Relaxed structures from a DFT study of a Si dangling bond (backed by two Si and one O) near the interface of Al2O3 on Si(001)

They can include metastable forms and reference structures, such as a clean host or a free molecule. Learned potentials proposed many of the starting structures, and made any amorphous part.

A periodic cell (Al54H3O93Si104, net moment 1 μB), relaxed in r2SCAN:
254
Lattice="10.8885 0 0 0 10.8885 0 0.0498 0.3116 31.9149" pbc="T T T"
O 1.374 4.152 0.097
O 3.963 7.035 0.138
Si 8.32 2.55 0.54
Si 5.052 5.872 0.542
Si 5.951 10.389 0.499
Si 0.184 5.241 0.559
Si 10.652 0.427 0.681
Si 7.672 8.708 0.673
Si 2.498 3.114 0.762
Si 2.982 8.199 0.762
Si 6.817 1.296 1.85
Si 9.493 4.122 1.907
Si 1.325 6.902 1.858
Si 6.734 6.92 1.883
Si 9.447 9.658 1.888
Si 1.36 1.49 2.026
Si 4.057 4.286 2.009
Si 4.259 9.629 2.033
Si 5.454 2.776 3.192
Si 8.129 5.531 3.215
Si 10.852 8.259 3.213
Si 2.774 0.083 3.289
Si 8.149 0.082 3.37
Si 10.816 2.803 3.373
Si 2.654 5.593 3.358
Si 5.473 8.211 3.424
Si 6.786 4.147 4.607
Si 9.488 6.898 4.615
Si 1.347 9.601 4.615
Si 9.494 1.435 4.738
Si 4.091 1.47 4.651
Si 1.32 4.182 4.697
Si 4.041 6.89 4.738
Si 6.823 9.583 4.75
Si 5.422 0.084 6.048
Si 2.698 2.799 6.031
Si 8.117 2.813 6.049
Si 5.417 5.482 6.029
Si 10.838 5.543 6.032
Si 10.884 10.94 6.035
Si 8.171 8.214 6.078
Si 2.67 8.256 6.054
Si 1.344 1.419 7.41
Si 6.776 1.437 7.431
Si 4.054 4.136 7.414
Si 9.49 4.167 7.409
Si 6.777 6.845 7.418
Si 1.318 6.882 7.424
Si 4.042 9.604 7.413
Si 9.532 9.588 7.425
Si 5.397 2.776 8.794
Si 10.845 2.778 8.767
Si 2.686 5.497 8.773
Si 8.136 5.499 8.8
Si 5.4 8.219 8.772
Si 10.859 8.232 8.806
Si 2.683 10.938 8.794
Si 8.151 10.945 8.782
Si 1.313 4.135 10.141
Si 6.779 9.573 10.141
Si 4.053 1.387 10.155
Si 9.495 1.419 10.173
Si 6.769 4.13 10.154
Si 4.049 6.844 10.156
Si 9.486 6.882 10.166
Si 1.324 9.578 10.183
Si 2.67 2.74 11.479
Si 8.085 2.75 11.533
Si 5.45 5.511 11.526
Si 10.844 5.51 11.505
Si 2.67 8.18 11.523
Si 8.101 8.21 11.543
Si 5.43 10.925 11.52
Si 10.842 10.932 11.553
Si 4.087 4.076 12.786
Si 9.416 4.187 12.834
Si 4.092 9.505 12.843
Si 1.341 1.401 12.9
Si 1.313 6.827 12.924
Si 9.432 9.579 12.918
Si 6.752 1.38 12.961
Si 6.78 6.856 12.983
Si 10.773 2.827 14.098
Si 2.773 5.401 14.138
Si 2.762 10.855 14.163
Si 5.359 2.767 14.274
Si 5.388 8.189 14.341
Si 10.763 8.178 14.251
Si 8.111 5.478 14.368
Si 8.072 10.901 14.367
Si 1.345 4.09 15.416
Si 1.322 9.541 15.474
Si 4.026 1.355 15.627
Si 9.467 1.523 15.553
Si 4.054 6.696 15.625
Si 6.681 4.099 15.729
Si 9.463 6.856 15.776
Si 6.663 9.55 15.825
Si 0.4 0.498 16.53
Si 2.087 2.196 16.588
Si 0.372 5.699 16.788
Si 2.514 8.004 16.755
Si 7.989 2.645 17.02
Si 5.587 0.383 17.128
Si 5.574 5.636 17.17
Si 7.869 8.008 17.157
O 6.985 1.328 17.546
O 1.41 6.896 17.464
O 6.779 6.744 17.665
O 3.496 8.732 17.8
H 0.045 0.236 17.956
O 2.212 2.372 18.243
O 0.193 4.894 18.194
O 8.416 3.339 18.398
O 8.416 8.732 18.5
O 5.228 0.363 18.786
O 5.239 5.223 18.953
Al 1.068 3.666 19.218
Al 1.68 0.908 19.3
O 2.51 4.798 19.29
O 1.641 10.073 19.343
Al 7.047 0.956 19.413
Al 1.19 6.176 19.507
O 5.46 7.932 19.518
Al 3.69 8.463 19.489
O 8.809 0.654 19.619
Al 6.401 6.462 19.637
O 0.399 2.078 19.724
O 7.984 5.666 19.786
O 10.708 7.304 19.98
O 2.28 7.546 20.031
Al 8.67 9.702 19.988
Al 7.875 3.828 20.05
O 6.65 2.474 20.179
Al 3.945 4.644 20.226
Al 4.456 0.277 20.427
Al 0.905 8.834 20.374
O 2.963 1.165 20.489
O 6.942 10.313 20.484
Al 9.902 1.597 20.649
O 0.457 4.807 20.563
Al 9.166 6.737 20.632
O 4.261 9.501 20.825
O 10.235 9.733 20.814
Al 6.016 8.807 21.001
O 9.195 3.185 21.098
O 8.139 8.191 21.085
O 4.308 3.266 21.294
O 6.113 6.675 21.51
O 3.486 5.614 21.758
O 5.219 0.927 21.895
Al 5.945 2.655 21.931
O 7.035 4.165 21.917
Al 3.071 2.056 22.003
O 10.649 1.012 22.13
Al 10.537 4.631 22.089
O 9.141 5.786 22.145
O 1.432 9.249 22.116
O 1.725 3.232 22.274
Al 4.727 6.541 22.574
Al 10.734 10.093 22.553
O 6.269 9.207 22.747
O 7.441 1.774 22.78
Al 2.281 4.81 22.815
Al 6.746 11.026 22.837
Al 8.45 3.2 22.878
Al 8.275 8.524 22.885
Al 7.302 5.637 22.989
O 0.82 5.748 23.003
O 2.29 1.045 23.241
O 4.052 7.979 23.239
O 10.048 8.342 23.16
O 8.433 10.301 23.244
O 10.21 3.351 23.339
Al 0.639 2.058 23.353
Al 2.506 8.802 23.389
O 5.277 2.827 23.822
O 5.562 5.623 23.799
O 7.675 7.196 23.884
Al 0.097 7.075 23.956
O 8.022 4.4 24.212
Al 5.039 9.259 24.241
O 3.048 4.303 24.314
O 10.918 10.698 24.3
O 5.8 10.929 24.428
Al 4.8 4.315 24.605
O 1.544 7.905 24.585
O 3.275 9.865 24.618
Al 9.256 10.497 24.834
Al 2.14 0.5 24.983
Al 5.098 1.517 24.981
O 1.086 2.173 25.166
O 10.302 6.189 25.32
Al 8.918 5.088 25.538
O 3.474 1.669 25.603
Al 7.43 7.708 25.594
O 5.754 8.353 25.613
O 8.596 9.062 25.656
Al 2.381 3.249 25.751
O 8.614 0.63 26.151
Al 2.042 8.483 26.218
O 4.529 4.398 26.39
O 7.752 6.119 26.382
O 1.548 10.276 26.447
O 5.922 2.082 26.463
O 1.89 4.952 26.501
O 3.519 7.484 26.733
O 9.897 4.237 26.767
Al 0.314 5.766 26.887
Al 3.433 5.747 27.014
Al 7.379 1.395 27.11
O 0.837 7.544 27.169
Al 8.263 9.78 27.319
Al 5.239 8.146 27.393
Al 4.763 2.896 27.602
O 7.294 8.306 27.641
O 2.789 2.924 27.676
Al 0.476 10.868 27.746
O 9.978 9.743 27.904
Al 9.708 2.985 27.957
O 7.993 2.656 28.132
Al 7.65 6.596 28.126
O 5.697 6.563 28.23
O 7.071 10.914 28.157
O 10.672 1.536 28.298
O 4.72 9.442 28.367
O 9.472 6.888 28.495
Al 10.66 8.153 28.457
O 0.544 5.228 28.643
O 4.482 1.378 28.709
Al 1.951 4.21 28.808
O 3.353 5.309 28.788
Al 2.751 1.571 28.904
O 5.634 3.804 28.89
O 1.848 10.965 28.956
Al 5.487 10.776 29.1
O 7.987 5.229 29.255
Al 5.032 5.42 29.386
Al 7.31 3.638 29.494
Al 9.842 5.409 29.599
O 9.926 3.514 29.654
O 1.687 2.723 29.84
O 0.567 8.629 29.856
Al 10.893 2.096 30.164
Al 1.418 9.966 30.392
O 5.688 10.904 30.833
O 0.409 0.461 31.034
O 5.491 5.547 31.026
O 7.526 3.152 31.122
O 10.302 5.983 31.165
H 8.132 8.621 31.205
H 3.343 2.766 31.602
O 2.576 9.576 31.556
O 9.753 1.975 31.881

A periodic cell (Al54H3O93Si104, charge -1), relaxed in r2SCAN:
254
Lattice="10.8885 0 0 0 10.8885 0 0.0498 0.3116 31.9149" pbc="T T T"
O 1.427 4.226 0.068
O 4.019 7.095 0.116
Si 8.357 2.582 0.54
Si 0.22 5.287 0.536
Si 5.091 5.918 0.528
Si 5.998 10.424 0.492
Si 7.729 8.755 0.642
Si 10.687 0.451 0.669
Si 2.548 3.175 0.701
Si 3.028 8.254 0.728
Si 6.859 1.334 1.837
Si 1.371 6.955 1.813
Si 6.792 6.967 1.841
Si 9.547 4.161 1.881
Si 9.49 9.698 1.874
Si 1.419 1.541 1.966
Si 4.096 4.333 1.979
Si 4.307 9.675 2.006
Si 2.833 0.148 3.239
Si 5.506 2.833 3.151
Si 8.191 5.586 3.168
Si 0.024 8.312 3.174
Si 8.2 0.132 3.345
Si 10.883 2.851 3.326
Si 2.7 5.651 3.312
Si 5.535 8.263 3.378
Si 6.847 4.208 4.548
Si 4.148 1.531 4.602
Si 1.375 4.24 4.647
Si 9.549 6.953 4.565
Si 1.41 9.665 4.556
Si 9.557 1.492 4.687
Si 4.098 6.949 4.677
Si 6.877 9.636 4.709
Si 0.064 0.117 5.97
Si 5.483 0.15 5.993
Si 2.763 2.867 5.972
Si 8.184 2.881 5.985
Si 0.012 5.606 5.977
Si 5.484 5.551 5.954
Si 2.74 8.326 5.987
Si 8.239 8.277 6.021
Si 1.408 1.488 7.339
Si 4.129 4.215 7.332
Si 9.552 4.235 7.345
Si 6.842 6.91 7.341
Si 1.392 6.954 7.348
Si 4.108 9.672 7.349
Si 6.844 1.508 7.361
Si 9.604 9.657 7.351
Si 2.75 0.128 8.718
Si 8.23 0.133 8.699
Si 0.027 2.849 8.691
Si 5.473 2.869 8.708
Si 2.774 5.579 8.687
Si 8.202 5.576 8.723
Si 0.052 8.312 8.723
Si 5.479 8.291 8.692
Si 4.117 1.494 10.049
Si 1.4 4.216 10.033
Si 6.863 9.649 10.046
Si 9.568 1.491 10.097
Si 6.847 4.209 10.08
Si 4.133 6.923 10.076
Si 9.563 6.966 10.063
Si 1.395 9.658 10.106
Si 5.517 0.153 11.377
Si 2.736 2.832 11.392
Si 0.045 5.596 11.377
Si 2.764 8.274 11.436
Si 0.026 0.121 11.486
Si 8.178 2.84 11.457
Si 5.531 5.589 11.452
Si 8.205 8.303 11.451
Si 4.152 4.155 12.703
Si 9.549 4.275 12.723
Si 4.186 9.66 12.697
Si 1.4 1.5 12.821
Si 6.828 1.456 12.848
Si 1.383 6.911 12.796
Si 6.901 6.939 12.866
Si 9.518 9.661 12.868
Si 2.822 5.499 14.028
Si 10.841 2.918 14.076
Si 5.523 8.376 14.129
Si 2.849 10.969 14.074
Si 5.44 2.833 14.167
Si 8.268 5.547 14.24
Si 10.883 8.255 14.181
Si 8.151 11.019 14.296
Si 4.154 6.927 15.301
Si 1.449 4.159 15.384
Si 1.43 9.66 15.392
Si 9.484 1.655 15.549
Si 6.792 4.196 15.517
Si 4.1 1.439 15.572
Si 9.61 6.914 15.698
Si 6.767 9.651 15.728
Si 0.439 0.588 16.444
Si 2.164 2.248 16.598
Si 2.672 8.12 16.639
Si 5.595 5.788 16.729
Si 0.529 5.771 16.784
Si 7.893 2.731 17.049
Si 8.024 8.114 17.045
Si 5.587 0.385 17.116
O 1.563 7.001 17.175
O 6.921 6.875 17.347
O 6.95 1.35 17.512
O 3.587 8.714 17.815
H 0.115 0.288 17.863
O 0.467 4.996 18.225
O 2.239 2.321 18.258
O 8.537 8.776 18.42
O 8.159 3.379 18.474
O 5.193 0.313 18.739
Al 6.294 6.103 19.047
Al 1.661 0.83 19.341
Al 1.169 3.608 19.279
O 1.487 10.019 19.269
Al 7.021 0.876 19.435
O 5.452 7.548 19.55
Al 3.779 8.217 19.468
O 8.784 0.629 19.624
O 2.609 4.684 19.553
O 0.392 2.047 19.717
O 7.91 5.695 19.709
Al 1.194 6.045 19.747
O 5.606 4.666 19.804
O 2.256 7.471 19.997
Al 8.64 9.668 19.975
O 10.689 7.186 20.068
Al 7.441 3.878 20.154
Al 0.861 8.769 20.349
O 6.561 2.26 20.351
O 6.881 10.157 20.358
O 2.976 0.975 20.521
Al 4.042 4.47 20.532
Al 4.522 10.976 20.468
Al 9.825 1.66 20.631
O 0.41 4.651 20.605
Al 9.054 6.681 20.616
O 4.337 9.286 20.76
O 10.19 9.639 20.811
Al 6.109 8.473 21.036
O 9.038 3.199 21.119
O 8.102 8.162 21.1
O 4.192 3.058 21.581
O 6.129 6.747 21.864
O 5.199 0.722 21.997
O 3.453 5.506 21.969
O 10.587 0.957 22.067
Al 2.945 1.865 22.058
Al 5.862 2.491 22.081
O 6.906 4.074 22.054
Al 10.387 4.516 22.084
O 9.051 5.739 22.14
O 1.398 9.203 22.102
O 1.635 3.069 22.372
Al 10.672 10.045 22.521
Al 4.675 6.494 22.743
O 6.278 9.148 22.794
O 7.378 1.688 22.924
Al 8.333 3.155 22.935
Al 2.191 4.653 22.912
Al 8.229 8.466 22.915
Al 6.698 10.931 22.936
O 0.726 5.618 23.022
Al 7.196 5.643 23.033
O 10.019 8.312 23.181
O 2.211 0.863 23.303
O 3.992 7.976 23.299
O 8.406 10.245 23.287
Al 0.503 1.912 23.413
O 10.104 3.237 23.371
Al 2.441 8.776 23.412
Al 0.042 7.001 23.932
O 5.259 2.727 23.965
O 5.49 5.585 23.995
O 7.724 7.149 23.988
O 7.974 4.388 24.266
Al 5.012 9.172 24.284
O 10.852 10.744 24.271
O 2.978 4.185 24.421
O 5.743 10.829 24.534
O 1.484 7.831 24.574
Al 4.747 4.221 24.686
O 3.182 9.74 24.774
Al 9.215 10.475 24.86
Al 2.068 0.429 25.049
Al 5.04 1.414 25.084
O 1.022 2.094 25.228
O 10.279 6.167 25.347
Al 8.877 5.09 25.56
Al 7.429 7.688 25.649
O 3.405 1.565 25.67
O 5.741 8.295 25.666
O 8.589 9.053 25.735
Al 2.322 3.152 25.808
O 8.606 0.62 26.195
Al 2.035 8.472 26.175
O 4.509 4.348 26.474
O 7.745 6.112 26.459
O 1.43 10.239 26.465
O 5.864 2.007 26.554
O 1.857 4.893 26.606
O 9.872 4.241 26.796
O 3.49 7.446 26.759
Al 0.286 5.768 26.904
Al 3.419 5.713 27.042
Al 7.363 1.375 27.144
O 0.821 7.54 27.178
Al 5.204 8.12 27.423
Al 8.246 9.761 27.384
O 2.759 2.877 27.703
Al 4.738 2.875 27.667
O 7.263 8.307 27.716
Al 0.414 10.871 27.762
Al 9.672 2.991 27.97
O 9.948 9.737 28.004
O 7.962 2.658 28.152
Al 7.629 6.605 28.179
O 7.061 10.907 28.209
O 10.629 1.541 28.325
O 5.67 6.55 28.268
O 4.69 9.431 28.392
Al 10.67 8.139 28.488
O 9.447 6.91 28.55
O 0.507 5.248 28.679
O 4.444 1.365 28.784
Al 1.91 4.211 28.763
O 3.332 5.282 28.825
Al 2.715 1.558 28.938
O 5.615 3.782 28.95
O 1.808 10.958 28.951
Al 5.465 10.766 29.112
O 7.966 5.236 29.301
Al 5.008 5.401 29.406
Al 7.3 3.641 29.515
Al 9.818 5.421 29.615
O 9.892 3.521 29.671
O 1.652 2.732 29.854
O 0.594 8.58 29.899
Al 10.868 2.101 30.155
Al 1.412 9.954 30.381
O 5.711 10.914 30.839
O 0.397 0.451 31.025
O 5.512 5.557 31.034
O 7.527 3.161 31.146
O 10.283 6.009 31.179
H 8.195 8.687 31.173
H 3.402 2.853 31.534
O 2.611 9.637 31.534
O 9.781 1.999 31.885

A periodic cell (Al54H3O93Si104, net moment 1 μB), relaxed in r2SCAN:
254
Lattice="10.8885 0 0 0 10.8885 0 0.0498 0.3116 31.9149" pbc="T T T"
O 1.443 4.233 0.039
O 4.027 7.086 0.105
Si 8.364 2.577 0.542
Si 0.232 5.289 0.525
Si 5.101 5.915 0.527
Si 6 10.424 0.487
Si 7.731 8.756 0.635
Si 10.693 0.439 0.674
Si 2.557 3.18 0.696
Si 3.036 8.248 0.713
Si 6.862 1.332 1.836
Si 1.378 6.955 1.807
Si 6.799 6.967 1.838
Si 9.559 4.16 1.873
Si 9.491 9.691 1.875
Si 1.425 1.543 1.959
Si 4.102 4.334 1.979
Si 4.308 9.673 1.997
Si 2.837 0.147 3.233
Si 5.511 2.832 3.15
Si 8.199 5.584 3.162
Si 0.029 8.308 3.171
Si 8.203 0.13 3.344
Si 10.89 2.85 3.322
Si 2.705 5.652 3.31
Si 5.537 8.262 3.373
Si 6.852 4.208 4.545
Si 4.152 1.53 4.599
Si 1.38 4.24 4.644
Si 9.554 6.951 4.562
Si 1.413 9.665 4.552
Si 9.562 1.492 4.683
Si 4.103 6.95 4.676
Si 6.879 9.635 4.706
Si 0.068 0.117 5.967
Si 5.486 0.15 5.991
Si 2.767 2.867 5.969
Si 8.189 2.881 5.982
Si 0.017 5.605 5.974
Si 5.489 5.551 5.953
Si 2.744 8.328 5.984
Si 8.242 8.275 6.016
Si 1.411 1.489 7.336
Si 4.131 4.215 7.33
Si 9.557 4.236 7.343
Si 6.846 6.912 7.341
Si 1.394 6.956 7.346
Si 4.11 9.674 7.347
Si 9.606 9.658 7.347
Si 6.847 1.509 7.358
Si 2.754 0.13 8.716
Si 8.232 0.134 8.696
Si 0.032 2.852 8.69
Si 5.475 2.869 8.707
Si 2.776 5.581 8.685
Si 8.207 5.577 8.721
Si 0.052 8.313 8.72
Si 5.481 8.294 8.69
Si 1.404 4.218 10.036
Si 6.864 9.653 10.046
Si 4.121 1.493 10.05
Si 9.57 1.495 10.091
Si 6.846 4.215 10.076
Si 4.134 6.928 10.073
Si 9.566 6.967 10.064
Si 1.396 9.662 10.102
Si 5.52 0.154 11.384
Si 2.744 2.835 11.394
Si 8.175 2.842 11.449
Si 0.048 5.599 11.382
Si 5.532 5.596 11.45
Si 2.763 8.279 11.432
Si 8.202 8.302 11.45
Si 0.027 0.126 11.479
Si 4.161 4.163 12.706
Si 9.539 4.277 12.718
Si 4.184 9.657 12.701
Si 1.403 1.504 12.815
Si 6.83 1.467 12.85
Si 1.388 6.917 12.798
Si 6.893 6.946 12.873
Si 9.516 9.666 12.855
Si 2.826 5.499 14.033
Si 10.84 2.924 14.063
Si 5.514 8.378 14.149
Si 2.853 10.975 14.072
Si 5.446 2.847 14.181
Si 8.264 5.554 14.242
Si 10.874 8.263 14.168
Si 8.146 11.013 14.286
Si 4.145 6.918 15.337
Si 1.432 4.178 15.374
Si 1.43 9.656 15.375
Si 9.501 1.633 15.524
Si 4.095 1.459 15.57
Si 6.828 4.169 15.558
Si 9.59 6.935 15.686
Si 6.758 9.665 15.736
Si 0.46 0.588 16.426
Si 2.154 2.275 16.579
Si 2.652 8.124 16.64
Si 5.709 5.855 16.711
Si 0.499 5.797 16.761
Si 7.969 2.705 17.046
Si 7.982 8.098 17.043
Si 5.588 0.422 17.107
O 1.546 7.01 17.199
O 6.88 6.877 17.313
O 6.966 1.372 17.522
O 3.576 8.738 17.802
H 0.137 0.309 17.853
O 2.192 2.356 18.241
O 0.388 5.025 18.199
O 8.524 8.757 18.409
O 8.323 3.339 18.467
O 5.188 0.372 18.745
Al 1.042 3.635 19.243
Al 1.612 0.86 19.286
O 1.504 10.036 19.28
Al 7.018 0.892 19.417
Al 3.742 8.275 19.455
O 8.781 0.617 19.608
O 2.48 4.686 19.563
O 5.458 7.657 19.565
O 0.339 2.056 19.683
O 5.371 4.76 19.704
Al 1.161 6.062 19.731
O 7.928 5.619 19.847
Al 8.652 9.645 19.942
Al 6.262 6.175 19.981
O 2.257 7.481 20.003
Al 7.674 3.782 20.128
O 10.695 7.222 20.079
O 6.587 2.326 20.294
O 6.912 10.175 20.335
Al 4.428 0.201 20.424
Al 0.867 8.79 20.354
O 2.89 1.053 20.513
Al 3.9 4.451 20.522
Al 9.835 1.601 20.632
O 0.274 4.698 20.571
Al 9.13 6.639 20.693
O 4.285 9.395 20.72
O 10.181 9.642 20.808
Al 6.036 8.707 20.976
O 8.094 8.117 21.087
O 9.083 3.139 21.16
O 4.145 3.061 21.586
O 6.104 6.638 21.744
O 5.233 0.75 21.914
O 10.623 0.942 22.049
Al 2.827 1.933 22.049
Al 5.856 2.52 22.041
O 6.932 4.078 22.026
O 3.414 5.512 21.97
Al 10.451 4.452 22.146
O 1.391 9.221 22.11
O 9.09 5.7 22.224
O 1.533 3.137 22.361
Al 10.658 10.045 22.519
Al 4.659 6.477 22.724
O 6.23 9.147 22.741
O 7.374 1.685 22.886
Al 8.221 8.458 22.888
Al 6.68 10.944 22.896
Al 8.334 3.132 22.96
Al 2.188 4.666 22.955
O 0.732 5.623 23.05
Al 7.231 5.588 23.078
O 10.009 8.314 23.18
O 8.367 10.233 23.247
O 2.19 0.92 23.327
O 3.994 7.967 23.261
O 10.08 3.187 23.444
Al 2.443 8.777 23.405
Al 0.442 1.827 23.506
O 5.295 2.744 23.944
Al 10.918 7.004 23.948
O 7.66 7.157 23.946
O 5.497 5.58 23.956
O 10.771 10.823 24.247
O 7.953 4.358 24.293
Al 4.996 9.189 24.27
O 3.003 4.146 24.408
O 5.751 10.842 24.491
O 1.479 7.853 24.574
Al 4.763 4.22 24.69
O 3.22 9.778 24.706
Al 9.151 10.493 24.834
Al 2.161 0.457 25.079
Al 5.089 1.438 25.074
O 1.052 2.073 25.29
O 10.259 6.164 25.351
Al 8.877 5.066 25.581
Al 7.408 7.685 25.638
O 5.721 8.299 25.641
O 3.462 1.592 25.692
O 8.562 9.054 25.692
Al 2.329 3.178 25.84
O 8.572 0.62 26.18
Al 2.011 8.447 26.198
O 7.727 6.102 26.434
O 1.456 10.231 26.432
O 5.891 2.032 26.548
O 4.501 4.354 26.469
O 1.857 4.924 26.536
O 9.877 4.228 26.802
O 3.481 7.447 26.752
Al 0.288 5.75 26.907
Al 3.399 5.712 27.052
Al 7.365 1.379 27.168
O 0.809 7.527 27.177
Al 5.197 8.118 27.412
Al 8.237 9.759 27.357
O 2.744 2.903 27.726
Al 4.736 2.872 27.663
O 7.261 8.294 27.674
Al 0.422 10.867 27.737
O 9.948 9.729 27.949
Al 9.683 2.983 27.988
O 7.971 2.654 28.172
Al 7.624 6.592 28.163
O 7.059 10.895 28.205
O 10.627 1.525 28.328
O 5.664 6.548 28.256
O 4.689 9.431 28.374
O 9.447 6.889 28.521
Al 10.65 8.137 28.477
O 0.524 5.229 28.672
O 4.441 1.36 28.76
O 3.325 5.287 28.835
Al 2.712 1.549 28.938
O 5.609 3.783 28.944
Al 1.916 4.2 28.865
O 1.809 10.945 28.929
Al 5.461 10.76 29.112
O 7.967 5.229 29.288
Al 5.009 5.405 29.408
Al 7.29 3.641 29.524
Al 9.821 5.412 29.612
O 9.913 3.518 29.678
O 1.655 2.698 29.885
O 0.571 8.587 29.881
Al 10.859 2.079 30.174
Al 1.411 9.946 30.372
O 5.706 10.919 30.833
O 0.401 0.434 31.026
O 5.526 5.554 31.029
O 7.536 3.161 31.147
O 10.298 6.014 31.164
H 8.199 8.687 31.166
H 3.421 2.865 31.533
O 2.625 9.615 31.501
O 9.784 1.985 31.878
